Relaxed structures from a DFT study of the coincidence interface of Mo(110) with Ta-terminated WC-type TaN(0001)

They can include metastable forms and reference structures, such as a clean host or a free molecule. Learned potentials proposed many of the starting structures, and made any amorphous part.

A periodic cell (Mo91N42Ta56), relaxed in r2SCAN with the first 43 atoms held:
189
Lattice="0 7.7175 0 -13.6428 0 0 -0.8689 -1.413 24.5561" pbc="T T T"
Mo -4.45 2.19 1.18
Mo -12.664 2.267 1.216
Mo -7.195 2.326 1.163
Mo -9.924 2.387 1.23
Mo -2.653 4.745 1.247
Mo -13.579 4.825 1.222
Mo -5.362 4.802 1.166
Mo -8.111 4.941 1.173
Mo -3.547 7.313 1.209
Mo -11.745 7.447 1.241
Mo -6.278 7.423 1.162
Mo -9.021 7.538 1.197
Mo -1.757 2.197 1.268
Mo -10.827 4.925 1.254
Mo -0.852 7.374 1.254
N -7.772 -1.166 21.925
N -10.701 -0.665 21.946
N -13.642 -0.034 21.919
N -2.921 0.583 21.912
N -5.828 1.098 21.919
N -8.746 1.564 21.933
N -11.68 2.103 21.944
N -0.977 2.755 21.912
N -3.888 3.339 21.915
N -6.8 3.825 21.921
N -9.723 4.302 21.941
N -12.661 4.889 21.934
N -1.952 5.533 21.912
N -4.857 6.082 21.918
Ta -3.247 -0.995 23.395
Ta -6.16 -0.541 23.399
Ta -9.056 -0.163 23.405
Ta -11.999 0.39 23.391
Ta -1.297 1.132 23.378
Ta -4.219 1.757 23.4
Ta -7.124 2.152 23.399
Ta -10.029 2.562 23.408
Ta -12.984 3.204 23.385
Ta -2.275 3.939 23.386
Ta -5.192 4.477 23.4
Ta -8.088 4.848 23.401
Ta -11.01 5.319 23.403
Ta -13.963 6.031 23.38
Mo -10.836 1.013 3.435
Mo -8.105 1.01 3.396
Mo -5.388 0.985 3.386
Mo -2.658 0.966 3.428
Mo -3.571 3.543 3.417
Mo -9.01 3.585 3.41
Mo -6.295 3.567 3.379
Mo -4.483 6.122 3.398
Mo -1.74 6.112 3.438
Mo -9.923 6.157 3.422
Mo -7.2 6.15 3.382
Mo -13.561 0.985 3.467
Mo -0.827 3.545 3.452
Mo -11.749 3.579 3.455
Mo -12.657 6.141 3.468
Mo -9.018 -0.293 5.633
Mo -6.306 -0.294 5.614
Mo -3.582 -0.303 5.622
Mo -9.927 2.281 5.644
Mo -7.211 2.279 5.618
Mo -4.492 2.273 5.612
Mo -1.757 2.274 5.646
Mo -5.399 4.848 5.612
Mo -2.669 4.842 5.632
Mo -8.113 4.851 5.626
Mo -11.74 -0.297 5.656
Mo -0.846 -0.295 5.651
Mo -12.655 2.278 5.658
Mo -13.569 4.848 5.657
Mo -10.829 4.85 5.65
Mo -13.573 1.003 7.849
Mo -2.696 1.023 7.837
Mo -3.59 3.578 7.848
Mo -4.503 6.146 7.842
Mo -1.771 6.151 7.839
Mo -10.822 0.969 7.874
Mo -8.112 0.977 7.871
Mo -5.404 0.992 7.854
Mo -11.738 3.539 7.883
Mo -9.013 3.543 7.875
Mo -6.302 3.552 7.863
Mo -0.845 3.577 7.859
Mo -12.651 6.13 7.852
Mo -9.916 6.111 7.872
Mo -7.206 6.123 7.862
Mo -11.724 -0.351 10.037
Mo -3.621 -0.272 10.049
Mo -0.925 -0.267 9.95
Mo -1.765 2.347 10.044
Mo -13.532 4.912 10.022
Mo -2.703 4.887 10.022
Mo -8.98 -0.337 10.096
Mo -6.31 -0.303 10.095
Mo -12.672 2.233 10.063
Mo -9.902 2.225 10.106
Mo -7.196 2.253 10.11
Mo -4.495 2.284 10.078
Mo -10.787 4.799 10.085
Mo -8.083 4.81 10.105
Mo -5.411 4.841 10.077
Mo -13.46 -0.147 12.296
Mo -10.78 0.841 12.282
Mo -5.399 0.93 12.334
Mo -2.757 1.127 12.328
Mo -3.617 3.572 12.27
Mo -0.901 4.282 12.31
Mo -9.78 6.098 12.341
Mo -4.574 6.095 12.305
Mo -8.083 0.966 12.38
Mo -11.532 3.235 12.378
Mo -8.946 3.529 12.372
Mo -6.269 3.493 12.364
Mo -7.176 6.086 12.378
Mo -2.064 6.387 12.39
Mo -12.282 5.561 12.485
Mo -13.878 2.066 12.561
Ta -6.164 -0.507 14.734
Ta -9.058 -0.129 14.724
Ta -12.013 0.44 14.725
Ta -4.224 1.735 14.737
Ta -7.12 2.189 14.728
Ta -10.034 2.586 14.745
Ta -2.249 3.854 14.719
Ta -5.181 4.482 14.734
Ta -8.077 4.877 14.732
Ta -1.286 1.015 14.802
Ta -12.969 3.304 14.82
Ta -10.965 5.359 14.801
Ta -13.951 6.013 14.786
Ta -3.289 6.679 14.781
N -10.703 -0.633 16.205
N -13.629 -0.05 16.234
N -2.925 0.57 16.237
N -5.83 1.104 16.216
N -8.743 1.576 16.202
N -11.681 2.132 16.208
N -0.962 2.723 16.22
N -3.884 3.329 16.211
N -6.794 3.833 16.211
N -9.702 4.31 16.221
N -1.949 5.506 16.211
N -4.872 6.074 16.229
N -7.77 6.566 16.206
N -12.649 4.921 16.25
Ta -6.163 -0.571 17.629
Ta -9.081 -0.061 17.626
Ta -12.003 0.493 17.631
Ta -1.292 1.078 17.646
Ta -4.216 1.651 17.631
Ta -7.133 2.17 17.625
Ta -10.052 2.686 17.634
Ta -2.265 3.845 17.626
Ta -5.187 4.399 17.628
Ta -8.103 4.911 17.629
Ta -11.023 5.448 17.648
Ta -13.96 6.025 17.646
Ta -3.243 6.608 17.639
Ta -12.981 3.258 17.651
N -10.703 -0.614 19.076
N -13.628 -0.036 19.075
N -2.917 0.545 19.073
N -5.834 1.082 19.069
N -8.754 1.594 19.071
N -11.678 2.143 19.077
N -0.966 2.734 19.074
N -3.887 3.302 19.067
N -6.806 3.825 19.069
N -9.726 4.344 19.078
N -12.654 4.913 19.082
N -1.941 5.497 19.071
N -4.863 6.052 19.071
N -7.781 6.568 19.07
Ta -3.242 -1.102 20.509
Ta -6.161 -0.573 20.51
Ta -9.082 -0.069 20.514
Ta -12.007 0.484 20.515
Ta -1.292 1.085 20.51
Ta -4.216 1.654 20.509
Ta -7.134 2.167 20.51
Ta -10.057 2.679 20.519
Ta -12.982 3.256 20.516
Ta -2.268 3.854 20.506
Ta -5.188 4.402 20.509
Ta -8.107 4.906 20.513
Ta -11.031 5.437 20.521
Ta -13.959 6.031 20.513

A slab (Mo90N42Ta56), relaxed in r2SCAN with the first 43 atoms held:
188
Lattice="0 7.7175 0 -13.6428 0 0 0 0 35.2468" pbc="T T F"
N -2.921 0.583 13.696
N -5.828 1.098 13.702
N -8.746 1.564 13.716
N -11.68 2.103 13.727
N -0.977 2.755 13.696
N -3.888 3.339 13.698
N -6.8 3.825 13.704
N -9.723 4.302 13.725
N -12.661 4.889 13.717
N -1.952 5.533 13.695
N -4.857 6.082 13.701
N -7.772 6.551 13.708
N -10.701 7.053 13.73
N 0 7.683 13.702
Ta -11.999 0.39 15.175
Ta -1.297 1.132 15.161
Ta -4.219 1.757 15.183
Ta -7.124 2.152 15.182
Ta -10.029 2.562 15.191
Ta -12.984 3.204 15.168
Ta -2.275 3.939 15.169
Ta -5.192 4.477 15.183
Ta -8.088 4.848 15.184
Ta -11.01 5.319 15.186
Ta -0.32 6.031 15.164
Ta -3.247 6.723 15.179
Ta -6.16 7.177 15.182
Ta -9.056 7.554 15.188
Mo -5.319 0.777 17.52
Mo -8.063 0.913 17.503
Mo -6.231 3.389 17.506
Mo -8.979 3.528 17.512
Mo -4.416 5.9 17.549
Mo -7.146 6.01 17.501
Mo -9.89 6.125 17.536
Mo -2.626 0.784 17.608
Mo -13.533 0.854 17.555
Mo -10.792 0.974 17.569
Mo -3.522 3.331 17.586
Mo -0.805 3.412 17.561
Mo -11.696 3.512 17.593
Mo -12.613 6.034 17.58
Mo -1.721 5.961 17.594
Ta -12.004 0.516 6.526
Ta -1.284 1.073 6.521
Ta -4.21 1.625 6.52
Ta -7.134 2.171 6.524
Ta -10.056 2.72 6.527
Ta -12.978 3.274 6.524
Ta -2.26 3.83 6.52
Ta -5.185 4.38 6.522
Ta -8.108 4.926 6.526
Ta -11.03 5.476 6.527
Ta -0.309 6.032 6.522
Ta -3.235 6.586 6.52
Ta -6.159 7.134 6.523
Ta -9.082 7.681 6.527
N -2.911 0.524 7.988
N -5.835 1.071 7.991
N -8.758 1.614 7.996
N -11.68 2.166 7.995
N -0.962 2.726 7.99
N -3.886 3.28 7.989
N -6.809 3.824 7.992
N -9.732 4.369 7.996
N -12.655 4.924 7.993
N -1.936 5.484 7.989
N -4.86 6.035 7.989
N -7.783 6.578 7.994
N -10.706 7.125 7.996
N -13.63 7.684 7.991
Ta -12.007 0.507 9.403
Ta -1.289 1.071 9.396
Ta -4.213 1.626 9.397
Ta -7.136 2.167 9.401
Ta -10.059 2.709 9.405
Ta -12.982 3.267 9.401
Ta -2.263 3.83 9.396
Ta -5.187 4.38 9.398
Ta -8.11 4.919 9.403
Ta -11.033 5.466 9.405
Ta -0.314 6.027 9.398
Ta -3.238 6.588 9.396
Ta -6.162 7.132 9.399
Ta -9.085 7.672 9.404
N -2.913 0.534 10.839
N -5.834 1.075 10.844
N -0.964 2.729 10.841
N -3.887 3.29 10.84
N -6.809 3.822 10.846
N -12.657 4.917 10.848
N -1.939 5.492 10.84
N -4.861 6.043 10.842
N -7.783 6.57 10.849
N -13.632 7.682 10.844
N -8.758 1.603 10.852
N -11.682 2.154 10.851
N -9.733 4.355 10.854
N -10.707 7.111 10.853
Ta -12.009 0.489 12.292
Ta -1.292 1.084 12.282
Ta -4.214 1.649 12.285
Ta -7.134 2.166 12.29
Ta -10.059 2.684 12.297
Ta -12.984 3.259 12.289
Ta -2.267 3.851 12.282
Ta -5.187 4.398 12.287
Ta -8.109 4.907 12.292
Ta -11.035 5.441 12.296
Ta -0.317 6.031 12.285
Ta -3.241 6.612 12.284
Ta -6.16 7.142 12.288
Ta -9.084 7.651 12.295
Mo -7.154 2.16 19.732
Mo -8.061 4.743 19.736
Mo -8.968 7.321 19.746
Mo -6.246 7.295 19.738
Mo -4.431 2.134 19.771
Mo -1.692 2.138 19.809
Mo -12.615 2.171 19.806
Mo -9.875 2.179 19.76
Mo -13.523 4.733 19.823
Mo -5.34 4.713 19.754
Mo -2.604 4.704 19.794
Mo -10.789 4.752 19.772
Mo -11.704 7.323 19.786
Mo -3.518 7.276 19.784
Mo -0.785 7.294 19.823
Mo -13.516 0.876 22.021
Mo -10.785 0.883 22.004
Mo -8.064 0.878 21.982
Mo -5.341 0.866 21.989
Mo -2.613 0.869 22.019
Mo -6.249 3.442 21.983
Mo -3.523 3.437 22.009
Mo -0.788 3.447 22.022
Mo -11.693 3.453 22.013
Mo -8.971 3.455 21.987
Mo -12.603 6.022 22.018
Mo -9.878 6.03 21.995
Mo -7.157 6.019 21.981
Mo -4.432 6.009 21.998
Mo -1.702 6.017 22.023
Mo -12.607 2.163 24.249
Mo -9.877 2.165 24.237
Mo -7.151 2.166 24.231
Mo -4.426 2.168 24.238
Mo -10.787 4.736 24.242
Mo -8.058 4.739 24.23
Mo -5.335 4.74 24.234
Mo -2.605 4.739 24.248
Mo -11.697 7.31 24.247
Mo -8.968 7.31 24.232
Mo -6.243 7.313 24.232
Mo -3.516 7.312 24.243
Mo -1.694 2.166 24.25
Mo -13.516 4.736 24.25
Mo -0.784 7.309 24.25
Mo -13.515 0.88 26.49
Mo -10.781 0.879 26.482
Mo -8.057 0.881 26.474
Mo -5.333 0.882 26.476
Mo -2.606 0.883 26.486
Mo -11.692 3.451 26.485
Mo -8.965 3.453 26.476
Mo -6.242 3.454 26.475
Mo -3.516 3.455 26.483
Mo -0.783 3.454 26.49
Mo -12.603 6.025 26.488
Mo -9.873 6.024 26.479
Mo -7.149 6.027 26.473
Mo -4.425 6.027 26.48
Mo -1.695 6.027 26.488
Mo -12.601 2.166 28.608
Mo -9.874 2.165 28.605
Mo -7.146 2.168 28.602
Mo -4.422 2.173 28.607
Mo -1.692 2.172 28.609
Mo -13.514 4.741 28.608
Mo -10.78 4.737 28.607
Mo -8.057 4.739 28.602
Mo -5.33 4.746 28.604
Mo -2.601 4.746 28.61
Mo -11.692 7.31 28.606
Mo -8.963 7.309 28.604
Mo -6.238 7.316 28.603
Mo -3.512 7.318 28.608
Mo -0.781 7.316 28.61

A slab (Mo90N42Ta56), relaxed in r2SCAN with the first 43 atoms held:
188
Lattice="0 7.7175 0 -13.6428 0 0 0 0 35.4262" pbc="T T F"
N -2.921 0.583 16.11
N -5.828 1.098 16.117
N -8.746 1.564 16.13
N -11.68 2.103 16.142
N -0.977 2.755 16.11
N -3.888 3.339 16.113
N -6.8 3.825 16.119
N -9.723 4.302 16.139
N -12.661 4.889 16.131
N -1.952 5.533 16.11
N -4.857 6.082 16.116
N -7.772 6.551 16.123
N -10.701 7.053 16.144
N 0 7.683 16.117
Ta -11.999 0.39 17.589
Ta -1.297 1.132 17.576
Ta -4.219 1.757 17.598
Ta -7.124 2.152 17.597
Ta -10.029 2.562 17.606
Ta -12.984 3.204 17.583
Ta -2.275 3.939 17.584
Ta -5.192 4.477 17.598
Ta -8.088 4.848 17.599
Ta -11.01 5.319 17.601
Ta -0.32 6.031 17.578
Ta -3.247 6.723 17.593
Ta -6.16 7.177 17.596
Ta -9.056 7.554 17.603
Mo -5.319 0.777 19.934
Mo -8.063 0.913 19.917
Mo -6.231 3.389 19.92
Mo -8.979 3.528 19.927
Mo -7.146 6.01 19.916
Mo -2.626 0.784 20.022
Mo -13.533 0.854 19.97
Mo -10.792 0.974 19.984
Mo -3.522 3.331 20.001
Mo -0.805 3.412 19.975
Mo -11.696 3.512 20.008
Mo -4.416 5.9 19.963
Mo -12.613 6.034 19.995
Mo -1.721 5.961 20.008
Mo -9.89 6.125 19.951
Mo -2.697 0.877 6.536
Mo -3.588 3.38 6.525
Mo -10.831 1.031 6.64
Mo -11.665 3.55 6.554
Mo -4.406 5.883 6.582
Mo -12.653 6.034 6.629
Mo -1.797 6.093 6.618
Mo -5.217 0.677 6.663
Mo -13.584 0.87 6.664
Mo -6.098 3.261 6.716
Mo -0.859 3.525 6.684
Mo -9.138 3.697 6.713
Mo -9.987 6.23 6.693
Mo -8.175 1.041 6.751
Mo -7.098 5.971 6.759
Ta -11.972 0.386 8.931
Ta -1.282 1.12 8.926
Ta -4.201 1.74 8.921
Ta -7.127 2.159 8.924
Ta -10.019 2.576 8.924
Ta -12.958 3.219 8.899
Ta -2.271 3.913 8.926
Ta -5.162 4.469 8.913
Ta -8.088 4.863 8.927
Ta -10.982 5.323 8.93
Ta -0.303 6.037 8.923
Ta -3.246 6.701 8.928
Ta -6.143 7.175 8.916
Ta -9.051 7.574 8.925
N -2.923 0.578 10.406
N -5.825 1.103 10.401
N -8.748 1.576 10.414
N -11.677 2.107 10.372
N -0.976 2.752 10.398
N -3.89 3.332 10.402
N -6.797 3.835 10.407
N -9.721 4.312 10.409
N -12.656 4.89 10.377
N -1.955 5.527 10.405
N -4.856 6.081 10.399
N -7.773 6.562 10.412
N -10.697 7.059 10.391
N -13.64 7.685 10.397
Ta -12.009 0.484 11.816
Ta -1.292 1.087 11.815
Ta -4.214 1.654 11.818
Ta -7.133 2.169 11.821
Ta -10.061 2.679 11.821
Ta -12.984 3.255 11.807
Ta -2.266 3.854 11.816
Ta -5.187 4.403 11.817
Ta -8.108 4.907 11.823
Ta -11.035 5.435 11.82
Ta -0.319 6.03 11.812
Ta -3.24 6.616 11.818
Ta -6.16 7.147 11.819
Ta -9.084 7.649 11.824
N -2.914 0.549 13.258
N -5.833 1.082 13.261
N -8.757 1.591 13.266
N -11.684 2.141 13.259
N -0.963 2.735 13.255
N -3.888 3.306 13.258
N -6.806 3.824 13.263
N -9.733 4.34 13.265
N -12.659 4.908 13.256
N -1.939 5.503 13.257
N -4.861 6.055 13.259
N -7.781 6.565 13.265
N -10.708 7.095 13.264
N -13.633 7.68 13.256
Ta -12.009 0.484 14.705
Ta -1.291 1.087 14.696
Ta -4.214 1.655 14.701
Ta -7.135 2.166 14.705
Ta -10.06 2.678 14.711
Ta -12.984 3.256 14.7
Ta -2.266 3.856 14.698
Ta -5.187 4.403 14.702
Ta -8.109 4.905 14.707
Ta -11.035 5.435 14.709
Ta -0.316 6.031 14.698
Ta -3.24 6.618 14.7
Ta -6.161 7.145 14.703
Ta -9.084 7.647 14.71
Mo -7.158 2.154 22.143
Mo -8.066 4.735 22.146
Mo -6.251 7.29 22.15
Mo -4.436 2.131 22.182
Mo -1.695 2.137 22.22
Mo -12.619 2.166 22.217
Mo -9.88 2.17 22.171
Mo -13.526 4.729 22.235
Mo -10.793 4.744 22.184
Mo -5.344 4.71 22.165
Mo -2.607 4.703 22.205
Mo -11.708 7.316 22.198
Mo -8.973 7.313 22.157
Mo -3.522 7.274 22.195
Mo -0.788 7.292 22.235
Mo -13.526 0.865 24.432
Mo -10.794 0.871 24.416
Mo -8.073 0.869 24.394
Mo -5.349 0.857 24.399
Mo -2.621 0.86 24.43
Mo -11.702 3.441 24.425
Mo -8.98 3.444 24.399
Mo -6.257 3.433 24.394
Mo -3.531 3.429 24.421
Mo -0.797 3.437 24.433
Mo -12.612 6.011 24.43
Mo -9.887 6.018 24.407
Mo -7.166 6.01 24.392
Mo -4.44 6 24.409
Mo -1.71 6.009 24.433
Mo -7.161 2.152 26.646
Mo -8.068 4.725 26.646
Mo -8.977 7.298 26.65
Mo -6.255 7.298 26.647
Mo -1.706 2.15 26.67
Mo -12.616 2.152 26.669
Mo -9.886 2.153 26.655
Mo -4.438 2.153 26.656
Mo -13.527 4.723 26.67
Mo -10.796 4.726 26.662
Mo -5.347 4.726 26.651
Mo -2.617 4.723 26.667
Mo -11.706 7.298 26.666
Mo -3.528 7.297 26.662
Mo -0.795 7.295 26.671
Mo -13.527 0.864 28.786
Mo -10.793 0.858 28.78
Mo -8.073 0.86 28.772
Mo -5.353 0.865 28.774
Mo -2.623 0.867 28.78
Mo -11.703 3.433 28.783
Mo -8.979 3.431 28.774
Mo -6.26 3.436 28.772
Mo -3.535 3.44 28.778
Mo -0.796 3.437 28.785
Mo -12.614 6.007 28.785
Mo -9.885 6.003 28.777
Mo -7.166 6.007 28.771
Mo -4.444 6.011 28.776
Mo -1.71 6.011 28.783
